Relaxed crystal structures

Mg3PdPt4 (Pbam), relaxed in r2SCAN:
{"group": "Pbam", "cell": {"a": 5.496, "b": 10.999, "c": 4.064}, "sites": [["Mg", "2c", 0, 0.5, 0], ["Mg", "4h", 0.2083, 0.1347, 0.5], ["Pd", "2a", 0, 0, 0], ["Pt", "4g", 0.4622, 0.246, 0], ["Pt", "4h", 0.2174, 0.3829, 0.5]]}

Mg3Pt4Hg (P4/mmm), relaxed in r2SCAN:
{"group": "P4/mmm", "cell": {"a": 2.959, "c": 14.624}, "sites": [["Hg", "1a", 0, 0, 0], ["Pt", "2h", 0.5, 0.5, 0.1395], ["Mg", "2g", 0, 0, 0.2578], ["Pt", "2h", 0.5, 0.5, 0.3794], ["Mg", "1b", 0, 0, 0.5]]}

Mg4PdPt4 (I4/mmm), relaxed in r2SCAN:
{"group": "I4/mmm", "cell": {"a": 2.929, "c": 32.386}, "sites": [["Pd", "2a", 0, 0, 0], ["Mg", "4e", 0, 0, 0.4447], ["Pt", "4e", 0, 0, 0.1095], ["Mg", "4e", 0, 0, 0.3344], ["Pt", "4e", 0, 0, 0.2197]]}

Mg5Pd4Pt2Hg (P4mm), relaxed in r2SCAN:
{"group": "P4mm", "cell": {"a": 3.014, "c": 21.023}, "sites": [["Hg", "1a", 0, 0, 0], ["Pd", "1b", 0.5, 0.5, 0.0926], ["Mg", "1a", 0, 0, 0.1721], ["Pd", "1b", 0.5, 0.5, 0.2535], ["Mg", "1a", 0, 0, 0.3349], ["Pd", "1b", 0.5, 0.5, 0.4165], ["Mg", "1a", 0, 0, 0.4984], ["Pd", "1b", 0.5, 0.5, 0.5794], ["Mg", "1a", 0, 0, 0.6622], ["Pt", "1b", 0.5, 0.5, 0.7421], ["Mg", "1a", 0, 0, 0.8247], ["Pt", "1b", 0.5, 0.5, 0.9047]]}

Mg3Pt4Zn (P4/mmm), relaxed in r2SCAN:
{"group": "P4/mmm", "cell": {"a": 2.942, "c": 13.974}, "sites": [["Zn", "1a", 0, 0, 0], ["Pt", "2h", 0.5, 0.5, 0.1169], ["Mg", "2g", 0, 0, 0.2455], ["Pt", "2h", 0.5, 0.5, 0.3728], ["Mg", "1b", 0, 0, 0.5]]}

Mg3Pd2Au2 (I4/mmm), relaxed in r2SCAN:
{"group": "I4/mmm", "cell": {"a": 3.256, "c": 21.751}, "sites": [["Mg", "2a", 0, 0, 0], ["Pd", "4e", 0, 0, 0.4306], ["Mg", "4e", 0, 0, 0.1398], ["Au", "4e", 0, 0, 0.2918]]}

Mg10Pd11Au2 (I4/mmm), relaxed in r2SCAN:
{"group": "I4/mmm", "cell": {"a": 3.195, "c": 71.231}, "sites": [["Pd", "2a", 0, 0, 0], ["Mg", "4e", 0, 0, 0.4785], ["Pd", "4e", 0, 0, 0.043], ["Mg", "4e", 0, 0, 0.4354], ["Pd", "4e", 0, 0, 0.0861], ["Mg", "4e", 0, 0, 0.3924], ["Pd", "4e", 0, 0, 0.1291], ["Mg", "4e", 0, 0, 0.3491], ["Pd", "4e", 0, 0, 0.1722], ["Mg", "4e", 0, 0, 0.3054], ["Pd", "4e", 0, 0, 0.2146], ["Au", "4e", 0, 0, 0.2618]]}

Mg10Pd9Au2 (I4/mmm), relaxed in r2SCAN:
{"group": "I4/mmm", "cell": {"a": 3.218, "c": 64.69}, "sites": [["Pd", "2a", 0, 0, 0], ["Mg", "4e", 0, 0, 0.4765], ["Pd", "4e", 0, 0, 0.047], ["Mg", "4e", 0, 0, 0.4294], ["Pd", "4e", 0, 0, 0.0941], ["Mg", "4e", 0, 0, 0.3823], ["Pd", "4e", 0, 0, 0.1412], ["Mg", "4e", 0, 0, 0.3352], ["Pd", "4e", 0, 0, 0.1883], ["Mg", "4e", 0, 0, 0.2878], ["Au", "4e", 0, 0, 0.2357]]}

Mg10Pd9Au2 (P-3), relaxed in r2SCAN:
{"group": "P-3", "cell": {"a": 11.871, "c": 5.493}, "sites": [["Au", "1a", 0, 0, 0], ["Mg", "6g", 0.1407, 0.4266, 0.002], ["Mg", "2d", "1/3", "2/3", 0.3327], ["Mg", "6g", 0.4748, 0.0923, 0.3385], ["Mg", "6g", 0.1905, 0.2384, 0.3228], ["Au", "1b", 0, 0, 0.5], ["Pd", "6g", 0.1435, 0.4276, 0.5001], ["Au", "2d", "1/3", "2/3", 0.8317], ["Pd", "6g", 0.4765, 0.0954, 0.8357], ["Pd", "6g", 0.1937, 0.2435, 0.8256]]}

Mg10Pd9Au2 (I4mm), relaxed in r2SCAN:
{"group": "I4mm", "cell": {"a": 3.181, "c": 66.321}, "sites": [["Au", "2a", 0, 0, 0], ["Mg", "2a", 0, 0, 0.5255], ["Mg", "2a", 0, 0, 0.4744], ["Pd", "2a", 0, 0, 0.0494], ["Pd", "2a", 0, 0, 0.9505], ["Mg", "2a", 0, 0, 0.5728], ["Mg", "2a", 0, 0, 0.4272], ["Pd", "2a", 0, 0, 0.0966], ["Pd", "2a", 0, 0, 0.9034], ["Mg", "2a", 0, 0, 0.6199], ["Mg", "2a", 0, 0, 0.3801], ["Pd", "2a", 0, 0, 0.1434], ["Pd", "2a", 0, 0, 0.8567], ["Mg", "2a", 0, 0, 0.6669], ["Mg", "2a", 0, 0, 0.3333], ["Pd", "2a", 0, 0, 0.1902], ["Pd", "2a", 0, 0, 0.8101], ["Mg", "2a", 0, 0, 0.7141], ["Mg", "2a", 0, 0, 0.2862], ["Au", "2a", 0, 0, 0.238], ["Pd", "2a", 0, 0, 0.7644]]}
